Relaxed surfaces of VTi5C3 (C2/m)

Miller indices refer to the conventional cell with roughly a = 5.3 Å, b = 9.1 Å, c = 9.7 Å, beta = 100.4°. A slab's termination, or an adsorbate's site, needn't be the most stable one. Unless it was free, the lattice is the bulk crystal's, which may come from another functional.

A (001) slab (12 C, 20 Ti and 4 V atoms, net moment 0.5 μB), relaxed in r2SCAN with the first 18 atoms held:
36
Lattice="5.2846 0 0 2.6423 4.5818 0 0 0 31.2456" pbc="T T F"
Ti 2.623 1.548 12.11
Ti 5.265 3.034 12.11
V 0.022 0 12.218
C 1.756 0 13.25
C 4.398 1.486 13.25
C 7.041 3.096 13.25
V 3.49 0 14.282
Ti 6.174 1.548 14.391
Ti 3.532 3.034 14.391
Ti 1.768 0 16.855
Ti 4.39 1.512 16.855
Ti 7.032 3.07 16.855
C 3.516 0 18.003
C 6.159 1.53 18.003
C 3.516 3.052 18.003
Ti 2.643 1.512 19.15
Ti 5.285 3.07 19.15
Ti 5.265 0 19.151
Ti 3.532 0 7.373
Ti 0.907 1.538 7.374
Ti 3.549 3.044 7.374
C 0.021 0 8.456
C 2.662 1.528 8.485
C 5.305 3.054 8.485
Ti 1.759 0 9.662
Ti 4.436 1.505 9.663
Ti 1.793 3.077 9.663
Ti 6.171 1.546 21.609
Ti 3.529 3.036 21.609
V 3.562 0 21.703
C 0.006 0 22.786
C 2.664 1.504 22.789
C 5.306 3.077 22.789
V 1.754 0 23.749
Ti 4.435 1.546 23.897
Ti 1.793 3.036 23.897

A (13-3) slab (60 C, 100 Ti and 20 V atoms), relaxed in r2SCAN:
180
Lattice="9.1558 0 0 3.0705 23.6688 0 0 0 23.3599" pbc="T T F"
C 3.069 11.484 7.328
C 6.106 11.479 7.329
C 3.064 23.314 7.329
C 9.183 23.318 7.328
C 3.077 5.637 7.355
C 6.07 5.63 7.388
C 9.147 5.61 7.357
C 9.165 11.481 7.353
C 6.105 17.444 7.357
C 3.027 17.464 7.388
C 9.19 17.471 7.355
C 6.123 23.315 7.353
Ti 1.519 1.046 7.506
Ti 4.586 1.045 7.503
Ti 7.631 1.067 7.489
Ti 1.517 7.021 7.503
Ti 7.624 7.031 7.522
Ti 4.585 10.063 7.504
Ti 4.588 12.901 7.489
Ti 7.632 12.88 7.506
Ti 10.699 12.88 7.503
Ti 4.581 18.865 7.522
Ti 7.63 18.855 7.503
Ti 10.698 21.898 7.504
Ti 1.543 4.226 7.598
Ti 4.571 4.203 7.581
V 4.577 6.922 7.639
Ti 1.523 10.068 7.629
Ti 7.653 10.061 7.622
Ti 10.684 16.037 7.581
Ti 7.656 16.061 7.598
V 10.69 18.757 7.639
Ti 4.61 21.896 7.622
Ti 7.636 21.902 7.629
V 7.609 4.266 7.704
V 4.566 16.1 7.704
V 3.01 5.725 9.481
Ti 9.16 5.655 9.526
Ti 3.089 11.539 9.534
Ti 6.086 11.537 9.532
Ti 9.166 11.536 9.519
Ti 6.117 17.489 9.526
V 9.123 17.559 9.481
Ti 3.043 23.372 9.532
Ti 6.123 23.37 9.519
Ti 9.202 23.373 9.534
C 1.525 1.158 9.58
C 4.578 1.16 9.577
C 7.63 1.172 9.558
Ti 3.052 2.614 9.567
Ti 6.108 2.594 9.575
Ti 9.152 2.593 9.574
Ti 6.128 5.664 9.558
C 1.526 7.106 9.581
C 4.55 7.06 9.61
C 7.649 7.143 9.601
Ti 6.059 8.544 9.58
V 9.184 8.459 9.619
Ti 3.063 8.557 9.611
C 4.588 13.006 9.558
C 7.638 12.992 9.58
C 10.692 12.994 9.577
Ti 3.066 14.429 9.575
Ti 6.11 14.427 9.574
Ti 9.165 14.448 9.567
Ti 3.085 17.498 9.558
C 7.639 18.94 9.581
C 10.663 18.894 9.61
C 4.607 18.977 9.601
V 6.142 20.293 9.619
Ti 3.016 20.379 9.58
Ti 9.176 20.392 9.611
V 7.613 7.337 11.591
C 9.139 8.666 11.641
V 4.571 19.171 11.591
C 6.097 20.5 11.641
Ti 1.547 1.32 11.673
Ti 4.557 1.316 11.67
Ti 7.627 1.301 11.652
C 3.051 2.766 11.68
C 6.101 2.767 11.681
C 9.158 2.765 11.679
Ti 1.545 4.216 11.69
Ti 4.556 4.212 11.687
Ti 7.631 4.231 11.708
Ti 4.579 7.228 11.675
Ti 1.546 7.251 11.677
C 3.076 8.701 11.719
C 6.108 8.683 11.68
Ti 1.514 10.116 11.683
Ti 7.636 10.139 11.685
Ti 4.585 13.136 11.652
Ti 7.66 13.155 11.673
Ti 10.671 13.15 11.67
C 3.058 14.601 11.681
C 6.115 14.6 11.679
C 9.164 14.6 11.68
Ti 10.669 16.046 11.687
Ti 4.589 16.065 11.708
Ti 7.658 16.05 11.69
Ti 7.659 19.085 11.677
Ti 10.692 19.062 11.675
C 3.065 20.518 11.68
C 9.19 20.535 11.719
Ti 4.594 21.973 11.685
Ti 7.627 21.95 11.683
V 4.602 10.03 11.769
V 10.716 21.864 11.769
Ti 9.153 8.809 13.749
V 3.031 8.908 13.741
Ti 6.11 20.644 13.749
V 9.144 20.742 13.741
Ti 3.051 2.918 13.793
Ti 6.106 2.939 13.786
Ti 9.15 2.938 13.785
C 1.524 4.372 13.783
C 4.577 4.374 13.78
C 7.628 4.36 13.802
Ti 3.05 5.831 13.841
Ti 6.13 5.829 13.828
Ti 9.127 5.827 13.825
Ti 6.157 8.822 13.78
C 4.567 10.224 13.759
C 1.534 10.261 13.779
C 7.666 10.307 13.75
Ti 3.056 11.712 13.834
Ti 6.088 11.703 13.802
Ti 3.063 14.774 13.786
Ti 6.108 14.772 13.785
Ti 9.164 14.753 13.793
C 4.586 16.195 13.802
C 7.637 16.206 13.783
C 10.69 16.209 13.78
Ti 3.087 17.664 13.828
Ti 6.084 17.662 13.825
Ti 9.163 17.665 13.841
Ti 3.114 20.656 13.78
C 4.623 22.141 13.75
C 7.647 22.095 13.779
C 10.68 22.058 13.759
Ti 9.169 23.546 13.834
Ti 12.201 23.537 13.802
V 9.206 11.642 13.879
V 6.163 23.476 13.879
V 7.65 1.266 15.656
Ti 1.537 7.299 15.731
Ti 4.563 7.305 15.737
V 7.639 10.444 15.721
V 4.607 13.101 15.656
Ti 7.65 19.133 15.731
Ti 10.676 19.14 15.737
V 4.597 22.279 15.721
Ti 1.532 1.329 15.779
Ti 4.56 1.306 15.762
Ti 4.592 10.336 15.837
Ti 10.673 13.14 15.762
Ti 7.645 13.164 15.779
Ti 10.705 22.17 15.837
Ti 1.517 4.487 15.857
Ti 4.584 4.486 15.854
Ti 7.628 4.465 15.871
Ti 7.631 7.303 15.856
Ti 1.543 10.346 15.857
Ti 4.585 16.3 15.871
Ti 7.63 16.321 15.857
Ti 10.697 16.321 15.854
Ti 4.589 19.138 15.856
Ti 7.656 22.18 15.857
C 3.05 5.886 16.007
C 6.11 5.887 16.03
C 9.146 5.882 16.032
C 6.146 11.737 15.971
C 9.139 11.729 16.005
C 3.069 11.756 16.003
C 3.067 17.722 16.03
C 6.104 17.717 16.032
C 9.163 17.72 16.007
C 3.103 23.571 15.971
C 6.096 23.564 16.005
C 9.182 23.591 16.003

A (101) slab (60 C, 100 Ti and 20 V atoms), relaxed in r2SCAN:
180
Lattice="9.1636 0 0 0 23.6664 0 0 0 23.4188" pbc="T T F"
C 1.519 1.982 7.371
C 4.582 1.996 7.383
C 7.644 1.982 7.371
C 1.494 7.964 7.43
C 4.582 7.979 7.356
C 7.67 7.964 7.43
C 1.519 13.815 7.371
C 4.582 13.829 7.383
C 7.644 13.815 7.371
C 1.494 19.797 7.43
C 4.582 19.812 7.356
C 7.67 19.797 7.43
Ti 0 0.558 7.547
Ti 0 3.4 7.523
Ti 3.044 3.389 7.537
Ti 6.12 3.389 7.537
Ti 3.036 9.367 7.529
Ti 6.127 9.367 7.529
Ti 0 12.392 7.547
Ti 0 15.233 7.523
Ti 3.044 15.223 7.537
Ti 6.12 15.223 7.537
Ti 3.036 21.2 7.529
Ti 6.127 21.2 7.529
Ti 3.052 6.571 7.631
Ti 6.111 6.571 7.631
Ti 3.052 18.405 7.631
Ti 6.111 18.405 7.631
Ti 3.075 0.573 7.655
Ti 6.088 0.573 7.655
V 0 6.575 7.735
V 0 9.275 7.686
Ti 3.075 12.406 7.655
Ti 6.088 12.406 7.655
V 0 18.408 7.735
V 0 21.109 7.686
V 4.582 8.054 9.486
V 4.582 19.887 9.486
Ti 1.498 2.042 9.571
Ti 4.582 2.045 9.553
Ti 7.666 2.042 9.571
C 0 3.508 9.593
C 3.052 3.497 9.606
C 6.112 3.497 9.606
Ti 1.52 4.929 9.604
Ti 7.643 4.929 9.604
Ti 4.582 4.956 9.592
Ti 1.573 8.004 9.596
Ti 7.591 8.004 9.596
C 3.103 9.448 9.609
C 6.061 9.448 9.609
Ti 1.541 10.876 9.609
Ti 7.622 10.876 9.609
Ti 1.498 13.876 9.571
Ti 4.582 13.878 9.553
Ti 7.666 13.876 9.571
C 0 15.341 9.593
C 3.052 15.33 9.606
C 6.112 15.33 9.606
Ti 1.52 16.762 9.604
Ti 4.582 16.789 9.592
Ti 7.643 16.762 9.604
Ti 1.573 19.837 9.596
Ti 7.591 19.837 9.596
C 3.103 21.281 9.609
C 6.061 21.281 9.609
Ti 1.541 22.709 9.609
Ti 7.622 22.709 9.609
C 0 9.426 9.664
V 4.582 10.816 9.689
C 0 21.259 9.664
V 4.582 22.649 9.689
V 0 9.646 11.621
V 0 21.48 11.621
Ti 3.042 0.615 11.71
Ti 6.121 0.615 11.71
Ti 0 3.641 11.686
Ti 3.078 3.653 11.698
Ti 6.086 3.653 11.698
C 1.532 5.101 11.709
C 4.582 5.101 11.709
C 7.632 5.101 11.709
Ti 3.078 6.549 11.721
Ti 6.086 6.549 11.721
Ti 0 6.562 11.733
Ti 3.042 9.587 11.708
Ti 6.121 9.587 11.708
C 1.486 11.018 11.709
C 4.582 11.018 11.709
C 7.677 11.018 11.709
Ti 3.042 12.448 11.71
Ti 6.121 12.448 11.71
Ti 0 15.474 11.686
Ti 3.078 15.486 11.698
Ti 6.086 15.486 11.698
C 1.532 16.934 11.709
C 4.582 16.934 11.709
C 7.632 16.934 11.709
Ti 0 18.395 11.733
Ti 3.078 18.382 11.721
Ti 6.086 18.382 11.721
Ti 3.042 21.42 11.708
Ti 6.121 21.42 11.708
C 1.486 22.851 11.709
C 4.582 22.851 11.709
C 7.677 22.851 11.709
V 0 0.556 11.798
V 0 12.389 11.798
V 4.582 11.219 13.73
V 4.582 23.052 13.73
C 0 0.776 13.755
C 3.103 0.754 13.81
C 6.061 0.754 13.81
Ti 1.573 2.198 13.823
Ti 7.591 2.198 13.823
Ti 4.582 5.246 13.827
Ti 1.52 5.273 13.815
Ti 7.643 5.273 13.815
C 0 6.694 13.826
C 3.052 6.705 13.812
C 6.112 6.705 13.812
Ti 1.498 8.16 13.848
Ti 7.666 8.16 13.848
Ti 1.541 11.159 13.81
Ti 7.622 11.159 13.81
C 0 12.609 13.755
C 3.103 12.587 13.81
C 6.061 12.587 13.81
Ti 1.573 14.031 13.823
Ti 7.591 14.031 13.823
Ti 1.52 17.106 13.815
Ti 4.582 17.079 13.827
Ti 7.643 17.106 13.815
C 0 18.527 13.826
C 3.052 18.538 13.812
C 6.112 18.538 13.812
Ti 1.498 19.993 13.848
Ti 7.666 19.993 13.848
Ti 1.541 22.992 13.81
Ti 7.622 22.992 13.81
V 4.582 2.148 13.933
Ti 4.582 8.157 13.866
V 4.582 13.981 13.933
Ti 4.582 19.99 13.866
V 0 0.927 15.733
V 0 3.627 15.684
V 0 12.76 15.733
V 0 15.46 15.684
Ti 3.052 3.631 15.788
Ti 6.111 3.631 15.788
Ti 3.075 9.629 15.764
Ti 6.088 9.629 15.764
Ti 3.052 15.464 15.788
Ti 6.111 15.464 15.788
Ti 3.075 21.462 15.764
Ti 6.088 21.462 15.764
Ti 3.036 0.835 15.89
Ti 6.127 0.835 15.89
Ti 0 6.802 15.896
Ti 3.044 6.813 15.882
Ti 6.12 6.813 15.882
Ti 0 9.644 15.871
Ti 3.036 12.669 15.89
Ti 6.127 12.669 15.89
Ti 0 18.635 15.896
Ti 3.044 18.646 15.882
Ti 6.12 18.646 15.882
Ti 0 21.477 15.871
C 1.494 2.238 15.988
C 7.67 2.238 15.988
C 1.519 8.22 16.048
C 4.582 8.206 16.036
C 7.644 8.22 16.048
C 1.494 14.071 15.988
C 7.67 14.071 15.988
C 4.582 20.039 16.036
C 1.519 20.054 16.048
C 7.644 20.054 16.048
C 4.582 2.223 16.062
C 4.582 14.056 16.062

A (13-1) slab (48 C, 80 Ti and 16 V atoms), relaxed in r2SCAN:
144
Lattice="9.1558 0 0 3.06 19.3332 0 0 0 23.8683" pbc="T T F"
Ti 7.638 3.994 7.534
Ti 4.59 13.661 7.534
Ti 1.54 3.893 7.639
Ti 4.576 3.886 7.647
Ti 6.148 8.879 7.623
Ti 9.162 8.888 7.575
Ti 7.648 13.56 7.639
Ti 10.684 13.552 7.647
Ti 3.1 18.545 7.623
Ti 6.115 18.554 7.575
V 3.028 8.886 7.755
V 9.136 18.553 7.755
C 6.109 5.305 7.933
C 9.165 5.307 7.934
C 3.061 14.971 7.933
C 6.117 14.973 7.934
C 7.635 0.512 7.975
C 1.562 0.565 7.978
C 4.544 0.582 7.986
C 3.061 5.266 7.95
C 4.587 10.179 7.975
C 7.67 10.231 7.978
C 10.652 10.249 7.986
C 9.169 14.932 7.95
Ti 9.138 1.729 8.733
Ti 1.549 6.512 8.657
Ti 4.57 6.503 8.652
Ti 7.639 6.542 8.68
Ti 6.09 11.395 8.733
Ti 4.591 16.208 8.68
Ti 7.657 16.178 8.657
Ti 10.677 16.17 8.652
V 3.048 1.63 8.769
Ti 6.132 1.732 8.776
V 9.156 11.297 8.769
Ti 3.084 11.398 8.776
Ti 3.057 4.466 9.968
Ti 6.133 4.468 9.988
Ti 9.144 4.468 9.988
Ti 1.546 9.319 9.992
Ti 4.601 9.297 9.989
V 7.61 9.423 9.974
Ti 3.085 14.135 9.988
Ti 6.096 14.135 9.988
Ti 9.165 14.133 9.968
Ti 7.654 18.985 9.992
Ti 10.709 18.964 9.989
V 4.562 19.089 9.974
C 3.033 0.931 10.634
C 1.534 5.777 10.639
C 4.586 5.775 10.638
C 7.638 5.783 10.637
C 9.141 10.597 10.634
C 4.59 15.449 10.637
C 7.642 15.444 10.639
C 10.694 15.442 10.638
C 6.131 0.936 10.696
C 9.162 0.94 10.66
C 3.083 10.603 10.696
C 6.114 10.607 10.66
V 7.659 2.126 11.289
Ti 1.529 2.244 11.304
Ti 4.564 2.24 11.26
Ti 3.061 7.065 11.276
Ti 6.125 7.062 11.26
Ti 9.152 7.062 11.261
V 4.611 11.792 11.289
Ti 7.637 11.911 11.304
Ti 10.672 11.906 11.26
Ti 3.077 16.729 11.26
Ti 6.104 16.728 11.261
Ti 9.169 16.732 11.276
Ti 0.027 0.17 12.608
Ti 3.062 0.166 12.564
V 6.088 0.284 12.579
Ti 1.547 5.015 12.608
Ti 4.574 5.014 12.608
Ti 7.638 5.011 12.592
Ti 6.135 9.837 12.608
Ti 9.169 9.832 12.564
V 3.04 9.951 12.579
Ti 4.59 14.678 12.592
Ti 7.655 14.681 12.608
Ti 10.682 14.681 12.608
C 1.558 1.479 13.234
C 4.585 1.469 13.208
C 7.615 1.474 13.172
C 3.061 6.294 13.231
C 6.113 6.301 13.231
C 9.165 6.299 13.229
C 4.568 11.14 13.172
C 7.666 11.146 13.234
C 10.693 11.136 13.208
C 3.065 15.968 13.231
C 6.117 15.966 13.229
C 9.169 15.96 13.231
V 3.089 2.654 13.894
Ti 6.097 2.779 13.879
Ti 9.153 2.758 13.877
Ti 1.555 7.608 13.88
Ti 4.566 7.608 13.88
Ti 7.642 7.61 13.9
V 9.197 12.32 13.894
Ti 3.05 12.446 13.879
Ti 6.105 12.424 13.877
Ti 4.594 17.277 13.9
Ti 7.663 17.275 13.88
Ti 10.674 17.275 13.88
Ti 4.609 0.681 15.136
Ti 7.615 0.678 15.092
V 1.543 0.78 15.099
Ti 4.567 10.345 15.092
Ti 10.717 10.348 15.136
V 7.65 10.446 15.099
Ti 3.06 5.535 15.189
Ti 6.129 5.573 15.216
Ti 9.15 5.565 15.212
Ti 3.081 15.24 15.216
Ti 6.102 15.231 15.212
Ti 9.168 15.201 15.189
C 3.029 1.845 15.891
C 9.202 1.827 15.882
C 6.112 1.898 15.893
C 1.534 6.77 15.935
C 4.59 6.772 15.936
C 7.638 6.811 15.918
C 6.155 11.494 15.882
C 9.137 11.512 15.891
C 3.064 11.564 15.893
C 7.642 16.436 15.935
C 10.698 16.438 15.936
C 4.59 16.477 15.918
V 7.671 3.19 16.113
V 4.623 12.857 16.113
Ti 4.551 3.198 16.245
Ti 6.123 8.191 16.221
Ti 9.158 8.183 16.23
Ti 10.659 12.864 16.245
Ti 6.111 17.85 16.23
Ti 3.075 17.857 16.221
Ti 1.536 3.189 16.294
Ti 3.061 8.082 16.334
Ti 7.644 12.855 16.294
Ti 9.169 17.749 16.334

A (011) slab (48 C, 80 Ti and 16 V atoms), relaxed in r2SCAN with the first 52 atoms held:
144
Lattice="5.2846 0 0 -1.7562 26.4054 0 0 0 27.8627" pbc="T T F"
C 0 6.36 11.718
C 0.882 12.962 11.718
C 1.764 19.563 11.718
C 2.646 26.164 11.718
Ti -0.008 1.634 12.01
Ti 0.867 8.256 12.041
Ti 1.756 14.837 12.01
Ti 2.631 21.459 12.041
V 1.734 5.617 12.435
V 3.498 18.82 12.435
Ti 2.63 12.135 12.515
Ti -0.89 25.338 12.515
C 1.76 0.82 12.82
C 2.642 7.392 12.788
C 3.524 14.023 12.82
C -0.878 20.594 12.788
Ti 2.634 2.716 13.132
Ti 3.509 9.287 13.111
Ti -0.886 15.918 13.132
Ti -0.012 22.49 13.111
Ti 4.418 6.614 13.625
Ti 0.008 13.185 13.603
Ti 0.898 19.816 13.625
Ti 1.773 26.388 13.603
C 4.402 1.877 13.916
C 0 8.509 13.947
C 0.882 15.08 13.916
C 1.764 21.712 13.947
Ti 0.012 3.765 14.22
Ti 1.776 16.968 14.22
V 0.908 10.283 14.301
V 2.672 23.486 14.301
Ti 0.886 1.064 14.725
Ti 1.776 7.645 14.694
Ti 2.651 14.266 14.725
Ti 3.54 20.847 14.694
C 1.76 2.939 15.017
C 2.642 9.54 15.017
C 3.524 16.142 15.017
C -0.878 22.743 15.017
Ti 2.634 4.814 15.309
Ti 3.509 11.436 15.34
Ti -0.886 18.017 15.309
Ti -0.012 24.639 15.34
V 4.376 8.797 15.733
V 0.856 22 15.733
Ti 3.509 2.113 15.814
Ti -0.012 15.315 15.814
C 4.402 4.001 16.118
C 0 10.572 16.087
C 0.882 17.203 16.118
C 1.764 23.774 16.087
Ti 1.85 10.692 7.696
Ti 3.614 23.895 7.696
V 1.195 4.357 7.769
V 2.959 17.56 7.769
Ti 1.773 1.478 8.225
Ti 3.537 14.681 8.225
C 2.776 3.269 8.322
Ti 2.617 7.949 8.324
C 3.547 9.825 8.276
C -0.744 16.472 8.322
Ti -0.903 21.152 8.324
C 0.027 23.028 8.276
Ti 3.518 5.174 8.794
Ti 4.352 11.68 8.767
Ti -0.002 18.377 8.794
Ti 0.832 24.882 8.767
V 4.441 2.549 9.254
Ti -0.114 8.977 9.266
V 0.92 15.752 9.254
Ti 1.65 22.18 9.266
C 0.017 4.353 9.421
C 0.841 10.882 9.433
C 1.781 17.556 9.421
C 2.605 24.085 9.433
Ti 0.916 6.194 9.82
Ti 1.787 12.778 9.825
Ti 2.681 19.397 9.82
Ti 3.551 25.98 9.825
C 0.834 1.539 9.979
C 2.598 14.742 9.979
Ti 1.743 3.454 10.292
Ti 2.592 9.959 10.275
Ti 3.507 16.657 10.292
Ti -0.929 23.161 10.275
C 2.661 5.345 10.689
C 3.511 11.854 10.651
C -0.859 18.548 10.689
C -0.009 25.057 10.651
Ti 2.563 0.598 10.906
Ti 4.327 13.801 10.906
V 3.555 7.139 10.998
V 0.035 20.341 10.998
Ti 4.44 4.495 11.388
Ti 0.034 11.075 11.393
Ti 0.92 17.697 11.388
Ti 1.798 24.278 11.393
Ti 0.853 12.471 16.422
Ti 2.617 25.673 16.422
Ti -0.001 5.867 16.476
Ti 1.763 19.07 16.476
Ti 0.874 3.128 16.909
Ti 1.844 9.757 16.922
Ti 2.638 16.331 16.909
Ti 3.608 22.96 16.922
C 1.768 5.029 17.204
C 2.66 11.711 17.19
C 3.532 18.232 17.204
C -0.861 24.914 17.19
V 1.852 0.306 17.62
Ti 2.701 6.918 17.555
V 3.616 13.509 17.62
Ti -0.819 20.121 17.555
C 3.592 8.827 17.764
C 0.072 22.029 17.764
Ti 3.515 4.179 18.012
Ti 4.404 10.754 17.962
Ti -0.006 17.382 18.012
Ti 0.883 23.957 17.962
C 4.433 5.999 18.426
C 0.053 12.648 18.372
C 0.913 19.202 18.426
C 1.817 25.851 18.372
Ti 4.513 1.317 18.626
Ti 0.993 14.52 18.626
Ti -0.003 7.891 18.655
Ti 1.762 21.094 18.655
V 1.798 11.891 18.967
V 3.562 25.094 18.967
Ti 0.95 5.203 19.087
Ti 2.714 18.405 19.087
Ti 1.793 2.266 19.542
Ti 3.557 15.469 19.542
C 0.848 0.412 19.562
C 1.754 7.105 19.558
Ti 2.684 8.977 19.563
C 2.612 13.615 19.562
C 3.519 20.308 19.558
Ti -0.837 22.18 19.563
Ti 4.286 12.654 20.108
Ti 0.766 25.857 20.108
Ti 3.401 6.169 20.172
Ti -0.12 19.372 20.172

A (13-2) slab (60 C, 100 Ti and 20 V atoms), relaxed in r2SCAN:
180
Lattice="9.1558 0 0 3.0653 20.9528 0 0 0 27.4028" pbc="T T F"
Ti 7.677 17.513 7.699
Ti 10.673 17.498 7.675
C 6.113 18.89 7.717
C 9.197 18.93 7.727
V 4.569 17.535 7.833
C 3.022 18.911 7.75
Ti 4.584 20.235 8.183
Ti 7.631 20.241 8.154
V 10.69 20.129 8.268
Ti 7.628 2.187 8.713
Ti 9.165 12.659 8.75
Ti 1.542 2.17 8.825
Ti 4.569 2.174 8.827
C 3.054 3.604 8.838
C 6.113 3.611 8.819
C 9.151 3.607 8.819
C 4.587 13.999 8.822
C 7.634 14.022 8.805
C 10.695 14.021 8.807
Ti 3.07 12.593 8.857
Ti 6.101 12.597 8.86
Ti 3.074 15.383 9.201
Ti 6.1 15.382 9.2
Ti 9.165 15.412 9.21
Ti 1.523 4.94 9.268
Ti 4.587 4.942 9.265
Ti 7.632 4.968 9.253
Ti 6.126 18.458 9.847
V 9.127 18.546 9.821
Ti 4.58 7.95 9.896
Ti 1.561 7.958 9.927
Ti 3.08 18.461 9.874
V 7.601 7.979 10.035
C 9.146 9.31 9.981
C 3.086 9.382 9.952
C 6.083 9.373 9.978
C 10.665 19.827 10.223
C 4.608 19.885 10.244
C 7.641 19.879 10.205
V 4.584 10.602 10.45
Ti 7.652 10.698 10.42
Ti 10.658 10.69 10.387
V 3.066 0.227 10.516
Ti 6.115 0.333 10.529
Ti 9.117 0.315 10.494
Ti 3.055 3.219 10.976
Ti 6.135 3.227 10.994
Ti 9.131 3.223 10.991
Ti 4.585 13.718 10.975
Ti 7.656 13.724 10.998
Ti 10.675 13.724 10.998
C 1.529 4.63 11.328
C 4.582 4.634 11.324
C 7.633 4.65 11.305
C 3.061 15.156 11.297
C 6.114 15.155 11.295
C 9.166 15.16 11.288
Ti 6.112 6.042 11.601
Ti 9.155 6.035 11.6
Ti 3.056 6.06 11.6
Ti 10.679 16.548 11.593
Ti 4.59 16.552 11.607
Ti 7.652 16.55 11.591
Ti 6.124 9.019 12.149
Ti 9.172 9.002 12.146
V 3.028 9.103 12.095
V 4.572 19.679 12.239
Ti 7.657 19.577 12.278
Ti 10.696 19.555 12.272
C 4.559 10.413 12.436
C 3.032 0.019 12.539
C 1.533 10.434 12.455
C 7.656 10.453 12.483
C 6.123 0.04 12.613
C 9.156 0.027 12.582
Ti 6.083 11.834 12.725
V 9.189 11.74 12.775
Ti 3.058 11.845 12.766
V 7.655 1.333 12.933
Ti 1.527 1.445 12.898
Ti 4.556 1.431 12.869
Ti 1.55 4.382 13.41
Ti 4.563 4.381 13.406
Ti 7.632 4.366 13.383
Ti 3.078 14.86 13.384
Ti 6.103 14.862 13.382
Ti 9.164 14.857 13.357
C 3.056 5.794 13.701
C 6.108 5.796 13.701
C 9.161 5.791 13.701
C 4.589 16.271 13.702
C 7.643 16.275 13.702
C 10.691 16.267 13.702
Ti 1.55 7.207 13.996
Ti 4.563 7.206 13.992
Ti 7.636 7.222 14.019
Ti 3.075 17.681 14.022
Ti 6.1 17.682 14.02
Ti 9.17 17.686 14.048
Ti 4.586 10.143 14.504
Ti 1.557 10.157 14.533
V 7.613 10.255 14.469
Ti 6.12 20.696 14.636
V 9.145 20.801 14.626
Ti 3.095 20.707 14.676
C 9.145 11.548 14.789
C 6.113 11.561 14.82
C 7.613 1.135 14.919
C 4.58 1.153 14.947
C 3.08 11.569 14.862
C 1.554 1.175 14.966
Ti 7.637 12.986 15.129
Ti 10.677 12.964 15.123
V 4.606 12.861 15.162
V 3.084 2.484 15.307
Ti 6.097 2.586 15.256
Ti 9.145 2.568 15.253
Ti 3.056 5.528 15.802
Ti 9.156 5.546 15.801
Ti 6.113 5.553 15.802
Ti 4.588 15.991 15.797
Ti 7.655 15.995 15.811
Ti 10.682 15.992 15.813
C 7.635 6.938 16.097
C 1.531 6.954 16.078
C 4.584 6.958 16.074
C 3.064 17.388 16.11
C 6.117 17.387 16.107
C 9.168 17.382 16.116
Ti 3.058 8.368 16.426
Ti 6.137 8.365 16.411
Ti 9.133 8.361 16.408
Ti 4.593 18.825 16.43
Ti 7.659 18.818 16.407
Ti 10.677 18.818 16.407
Ti 6.152 11.273 16.908
Ti 9.153 11.254 16.872
V 3.046 11.361 16.885
Ti 4.61 0.898 17.015
Ti 7.617 0.889 16.982
V 1.529 0.986 16.952
C 4.57 12.656 17.158
C 7.669 12.713 17.178
C 10.693 12.662 17.197
C 3.026 2.206 17.45
C 9.186 2.215 17.425
C 6.122 2.278 17.422
V 7.667 3.608 17.367
Ti 1.533 3.638 17.506
Ti 4.551 3.63 17.475
Ti 6.098 14.079 17.526
V 9.207 13.995 17.58
Ti 3.052 14.083 17.553
Ti 1.525 6.646 18.137
Ti 4.59 6.648 18.134
Ti 7.636 6.62 18.149
Ti 9.169 17.13 18.194
Ti 3.078 17.16 18.204
Ti 6.104 17.159 18.203
Ti 3.077 19.945 18.544
Ti 6.108 19.949 18.547
C 3.058 7.984 18.564
C 6.117 7.981 18.583
C 9.155 7.977 18.583
Ti 1.543 9.414 18.575
Ti 4.571 9.418 18.577
C 4.591 18.543 18.583
C 7.639 18.521 18.597
C 10.7 18.52 18.6
Ti 7.64 9.401 18.688
Ti 9.169 19.883 18.656
V 7.643 12.411 19.133
Ti 4.594 12.306 19.218
Ti 10.703 12.299 19.247
V 4.609 15.006 19.568
C 6.156 13.63 19.651
C 9.136 13.611 19.674
C 3.065 13.651 19.684
Ti 7.661 15.043 19.726
Ti 10.657 15.027 19.703
